Relaxed surfaces of Hf3Zr9O4 (R32)

Miller indices refer to the conventional cell with roughly a = 5.6 Å, c = 31.1 Å. A slab's termination, or an adsorbate's site, needn't be the most stable one. Unless it was free, the lattice is the bulk crystal's, which may come from another functional.

A (01-15) slab (18 Hf, 24 O and 54 Zr atoms), relaxed in r2SCAN:
96
Lattice="5.6311 0 0 0 26.3188 0 0 0 26.5059" pbc="T T F"
Zr 3.848 12.262 7.648
Zr 1.882 2.139 7.986
Zr 4.637 15.185 7.984
Hf 0.94 4.965 8.44
Hf 3.596 18.154 8.533
Zr 1.827 8.059 8.618
Zr 4.5 21.22 8.6
O 2.778 6.101 8.88
Zr 0.982 11.194 8.896
O 5.461 19.278 8.867
Zr 3.804 24.352 8.944
Zr 4.742 1.128 9.212
O 0.106 9.17 9.191
Zr 1.974 14.272 9.154
O 2.812 22.397 9.155
Hf 3.639 4.166 9.448
Hf 0.729 17.348 9.441
O 5.565 25.403 9.545
Zr 4.695 7.116 9.629
O 2.842 12.234 9.584
Zr 1.755 20.295 9.571
Zr 3.837 10.127 9.842
O 2.873 2.126 9.946
O 0.057 15.261 9.948
Zr 0.923 23.307 9.889
Zr 1.861 0.019 10.205
Zr 4.734 13.207 10.382
Hf 0.999 3.038 10.761
Hf 3.83 16.202 10.77
Zr 1.922 6.141 11.058
Zr 4.709 19.372 11.072
Zr 0.928 9.196 11.349
Zr 3.697 22.361 11.328
Zr 1.997 12.22 11.664
Zr 4.763 25.405 11.668
Hf 3.784 2.119 11.958
Hf 0.99 15.288 11.969
Zr 1.884 18.289 12.228
Zr 4.689 5.1 12.291
Zr 3.794 8.151 12.59
Zr 0.978 21.333 12.631
O 0.012 3.09 12.767
O 2.833 16.273 12.752
Zr 1.869 24.392 12.922
Zr 4.7 11.208 12.962
O 2.839 6.149 13.108
O 0.034 19.333 13.106
Hf 0.954 1.111 13.253
Hf 3.771 14.271 13.253
O 0.034 9.208 13.4
O 2.839 22.392 13.398
Zr 4.7 17.333 13.544
Zr 1.869 4.15 13.584
O 0.012 25.451 13.739
O 2.833 12.268 13.754
Zr 0.978 7.208 13.875
Zr 3.794 20.39 13.916
Zr 4.689 23.441 14.215
Zr 1.884 10.252 14.278
Hf 3.784 0.103 14.548
Hf 0.99 13.253 14.537
Zr 4.763 3.136 14.838
Zr 1.997 16.321 14.842
Zr 3.697 6.18 15.178
Zr 0.928 19.345 15.157
Zr 4.709 9.169 15.434
Zr 1.922 22.4 15.448
Hf 3.83 12.339 15.736
Hf 0.999 25.503 15.745
Zr 4.734 15.334 16.123
Zr 1.861 2.204 16.301
O 2.873 0.097 16.56
Zr 0.923 5.234 16.617
O 0.057 13.28 16.558
Zr 3.837 18.414 16.664
Zr 1.755 8.246 16.935
O 2.842 16.307 16.922
Zr 4.695 21.425 16.877
O 5.565 3.138 16.961
Hf 0.729 11.193 17.065
Hf 3.639 24.375 17.058
Zr 4.742 1.094 17.294
O 0.106 19.371 17.315
O 2.812 6.144 17.351
Zr 1.974 14.269 17.352
Zr 3.804 4.19 17.562
O 5.461 9.263 17.639
Zr 0.982 17.347 17.61
O 2.778 22.44 17.626
Zr 4.5 7.321 17.906
Zr 1.827 20.482 17.888
Hf 3.596 10.387 17.973
Hf 0.94 23.576 18.066
Zr 1.882 0.083 18.52
Zr 4.637 13.356 18.522
Zr 3.848 16.279 18.858
